Relaxed structures: Fm-3m TaC(100) on P21/m Ta2Se3(10-1)

10 cells of TaC(100) on 3 of Ta2Se3(10-1), with [021] along [101]; the film is strained by +2.8% and −0.5% in the plane and −0.1% along its normal. The learned potential PET-MAD placed the film on the substrate, for up to three pairs of terminations. DFT then relaxed up to 6 Å on each side of the interface, with the rest of the substrate held and the rest of the film rigid, and the same atoms of each slab alone.

The interface (60 C, 36 Se and 84 Ta atoms), relaxed in r2SCAN+rVV10:
180
Lattice="0 9.912 0 -10.2449 0 0 0 0 38.4" pbc="T T F"
Se -7.679 6.409 7.546
Se -4.264 6.409 7.546
Se -0.85 6.409 7.546
Se -9.386 9.642 7.677
Se -5.971 9.642 7.677
Se -2.556 9.642 7.677
Se -9.386 3.419 7.972
Se -5.971 3.419 7.972
Se -2.556 3.419 7.972
Ta -7.678 1.585 8.494
Ta -4.263 1.585 8.494
Ta -0.848 1.585 8.494
Ta -7.682 8.292 9.261
Ta -4.267 8.292 9.261
Ta -0.852 8.292 9.261
Ta -9.389 5.808 9.371
Ta -5.974 5.808 9.371
Ta -2.559 5.808 9.371
Ta -9.387 2.616 10.51
Ta -5.973 2.616 10.51
Ta -2.558 2.616 10.51
Se -7.679 0.7 10.837
Se -4.264 0.7 10.837
Se -0.849 0.7 10.837
Se -9.389 7.702 11.046
Se -5.974 7.702 11.046
Se -2.559 7.702 11.046
Se -7.679 4.604 11.146
Se -4.264 4.604 11.146
Se -0.849 4.604 11.146
Se -9.378 2.505 13.49
Se -5.963 2.491 13.518
Se -2.54 2.484 13.493
Se -7.677 9.25 13.614
Se -4.264 9.254 13.582
Se -0.855 9.251 13.567
Se -2.551 6.322 13.847
Se -9.391 6.345 13.879
Se -5.967 6.35 13.867
Ta -7.672 4.476 14.235
Ta -4.264 4.456 14.209
Ta -0.833 4.457 14.238
Ta -4.132 1.214 15.278
Ta -0.826 1.246 15.254
Ta -7.788 1.268 15.25
Ta -2.548 8.622 15.364
Ta -9.427 8.674 15.39
Ta -5.946 8.7 15.411
Ta -2.549 5.426 16.244
Ta -5.943 5.449 16.252
Ta -9.371 5.451 16.278
Se -7.669 3.612 16.725
Se -4.232 3.572 16.693
Se -0.834 3.578 16.756
Se -5.968 0.786 17.029
Se -0.88 7.304 17.021
Se -7.711 7.418 17.002
Se -4.284 7.367 16.977
Se -2.474 0.516 17.118
Se -9.386 0.625 17.105
C -2.117 4.764 19.644
C -9.259 5.726 19.612
C -4.155 0.793 19.747
C -1.082 1.803 19.739
C -8.264 2.759 19.714
C -5.19 3.755 19.701
C -6.183 6.725 19.712
C -0.045 8.733 19.737
C -7.218 9.684 19.732
Ta -9.283 0.781 19.811
Ta -6.157 1.717 19.817
Ta -0.101 3.774 19.818
Ta -7.209 4.686 19.831
Ta -1.098 6.81 19.777
Ta -8.163 7.706 19.809
C -3.109 7.756 19.756
Ta -2.159 9.782 19.835
Ta -3.164 2.807 19.877
Ta -4.167 5.755 19.851
Ta -5.134 8.698 19.886
C -6.205 1.771 21.942
C -3.109 2.781 21.939
C -0.05 3.763 21.917
C -7.245 4.758 21.918
C -4.156 5.75 21.93
Ta -9.33 5.78 21.943
C -1.06 6.743 21.931
C -8.233 7.727 21.939
C -9.283 0.789 21.959
Ta -4.194 0.81 21.997
Ta -1.023 1.75 21.979
Ta -8.214 2.753 21.97
Ta -5.195 3.746 21.988
Ta -2.093 4.794 21.967
Ta -6.213 6.723 21.98
Ta -3.028 7.717 21.99
C -5.168 8.709 21.951
Ta -0.036 8.7 21.966
Ta -7.293 9.742 21.979
C -2.104 9.725 21.958
Ta -3.105 2.775 24.13
Ta -0.055 3.768 24.129
Ta -7.246 4.758 24.136
Ta -4.173 5.759 24.138
Ta -8.205 7.701 24.136
Ta -5.171 8.715 24.138
Ta -9.296 0.808 24.157
C -4.153 0.795 24.201
Ta -6.167 1.765 24.153
C -1.078 1.792 24.192
C -8.239 2.769 24.191
C -5.174 3.765 24.197
C -2.113 4.765 24.184
C -9.273 5.745 24.171
C -6.187 6.73 24.191
Ta -1.064 6.735 24.15
C -3.119 7.732 24.198
C -0.049 8.723 24.197
C -7.224 9.709 24.195
Ta -2.13 9.738 24.154
C -9.271 0.792 26.388
Ta -4.149 0.792 26.388
C -6.198 1.784 26.388
Ta -1.075 1.784 26.388
Ta -8.247 2.775 26.388
C -3.124 2.775 26.388
Ta -5.173 3.766 26.388
C -0.051 3.766 26.388
C -7.222 4.757 26.388
Ta -2.1 4.757 26.388
Ta -9.271 5.748 26.388
C -4.149 5.748 26.388
Ta -6.198 6.739 26.388
C -1.075 6.739 26.388
C -8.247 7.731 26.388
Ta -3.124 7.731 26.388
C -5.173 8.722 26.388
Ta -0.051 8.722 26.388
Ta -7.222 9.713 26.388
C -2.1 9.713 26.388
Ta -9.271 0.792 28.555
C -4.149 0.792 28.629
Ta -6.198 1.783 28.555
C -1.076 1.783 28.629
C -8.247 2.775 28.629
Ta -3.124 2.774 28.555
C -5.174 3.766 28.629
Ta -0.051 3.765 28.555
Ta -7.222 4.756 28.555
C -2.1 4.757 28.629
C -9.272 5.748 28.629
Ta -4.149 5.748 28.555
C -6.198 6.739 28.629
Ta -1.075 6.739 28.555
Ta -8.247 7.73 28.555
C -3.125 7.731 28.629
Ta -5.173 8.721 28.555
C -0.051 8.722 28.629
C -7.223 9.713 28.629
Ta -2.1 9.712 28.555
Ta -4.146 0.796 30.681
Ta -1.073 1.787 30.681
Ta -8.244 2.778 30.681
Ta -5.17 3.769 30.681
Ta -2.097 4.761 30.681
Ta -9.268 5.752 30.681
Ta -6.195 6.743 30.681
Ta -3.122 7.734 30.681
Ta -0.048 8.725 30.681
Ta -7.22 9.717 30.681
C -9.269 0.794 30.895
C -6.196 1.785 30.895
C -3.122 2.776 30.895
C -0.049 3.767 30.895
C -7.22 4.758 30.895
C -4.146 5.75 30.895
C -1.073 6.741 30.895
C -8.245 7.732 30.895
C -5.171 8.723 30.895
C -2.098 9.714 30.895

The strained slab of Fm-3m TaC(100) alone (60 C and 60 Ta atoms), relaxed in r2SCAN+rVV10:
120
Lattice="0 9.912 0 -10.2449 0 0 0 0 25.6" pbc="T T F"
C -4.137 0.807 7.199
C -1.064 1.798 7.199
C -8.235 2.789 7.199
C -5.162 3.78 7.199
C -2.088 4.771 7.199
C -9.26 5.763 7.199
C -6.186 6.754 7.199
C -3.113 7.745 7.199
C -0.04 8.736 7.199
C -7.211 9.727 7.199
Ta -9.26 0.807 7.393
Ta -6.186 1.799 7.393
Ta -3.112 2.79 7.393
Ta -0.039 3.781 7.393
Ta -7.211 4.772 7.393
Ta -4.137 5.763 7.393
Ta -1.063 6.755 7.393
Ta -8.235 7.746 7.393
Ta -5.162 8.737 7.393
Ta -2.089 9.728 7.393
C -9.26 0.807 9.454
Ta -4.14 0.807 9.525
C -6.187 1.798 9.454
Ta -1.064 1.798 9.525
Ta -8.235 2.788 9.525
C -3.112 2.789 9.454
Ta -5.161 3.779 9.525
C -0.039 3.78 9.454
C -7.211 4.772 9.454
Ta -2.089 4.773 9.525
Ta -9.261 5.763 9.525
C -4.138 5.763 9.454
Ta -6.187 6.755 9.525
C -1.064 6.754 9.454
C -8.235 7.745 9.454
Ta -3.112 7.744 9.525
C -5.161 8.736 9.454
Ta -0.039 8.736 9.525
Ta -7.21 9.728 9.525
C -2.089 9.728 9.454
Ta -9.263 0.808 11.667
C -4.138 0.808 11.717
Ta -6.184 1.798 11.667
C -1.063 1.798 11.717
C -8.236 2.789 11.717
Ta -3.114 2.789 11.666
C -5.161 3.78 11.717
Ta -0.035 3.78 11.666
Ta -7.214 4.772 11.666
C -2.089 4.772 11.717
C -9.259 5.763 11.717
Ta -4.136 5.763 11.667
C -6.187 6.754 11.717
Ta -1.066 6.755 11.667
Ta -8.232 7.743 11.667
C -3.112 7.745 11.717
Ta -5.163 8.737 11.666
C -0.04 8.737 11.717
C -7.21 9.727 11.717
Ta -2.087 9.727 11.666
C -9.259 0.807 13.906
Ta -4.137 0.807 13.906
C -6.186 1.798 13.906
Ta -1.063 1.798 13.906
Ta -8.235 2.789 13.906
C -3.112 2.789 13.906
Ta -5.161 3.78 13.906
C -0.039 3.78 13.906
C -7.21 4.771 13.906
Ta -2.088 4.771 13.906
Ta -9.259 5.763 13.906
C -4.137 5.763 13.906
Ta -6.186 6.754 13.906
C -1.063 6.754 13.906
C -8.235 7.745 13.906
Ta -3.112 7.745 13.906
C -5.161 8.736 13.906
Ta -0.039 8.736 13.906
Ta -7.21 9.728 13.906
C -2.088 9.728 13.906
Ta -9.259 0.806 16.073
C -4.137 0.807 16.147
Ta -6.186 1.797 16.073
C -1.064 1.798 16.147
C -8.235 2.789 16.147
Ta -3.112 2.788 16.073
C -5.162 3.78 16.147
Ta -0.039 3.78 16.073
Ta -7.21 4.771 16.073
C -2.088 4.771 16.147
C -9.26 5.763 16.147
Ta -4.137 5.762 16.073
C -6.186 6.754 16.147
Ta -1.064 6.753 16.073
Ta -8.235 7.744 16.073
C -3.113 7.745 16.147
Ta -5.162 8.736 16.073
C -0.039 8.736 16.147
C -7.211 9.727 16.147
Ta -2.088 9.727 16.073
Ta -4.134 0.81 18.199
Ta -1.061 1.801 18.199
Ta -8.232 2.792 18.199
Ta -5.159 3.784 18.199
Ta -2.085 4.775 18.199
Ta -9.257 5.766 18.199
Ta -6.183 6.757 18.199
Ta -3.11 7.748 18.199
Ta -0.036 8.74 18.199
Ta -7.208 9.731 18.199
C -9.257 0.808 18.413
C -6.184 1.799 18.413
C -3.11 2.79 18.413
C -0.037 3.782 18.413
C -7.208 4.773 18.413
C -4.135 5.764 18.413
C -1.061 6.755 18.413
C -8.233 7.746 18.413
C -5.159 8.738 18.413
C -2.086 9.729 18.413
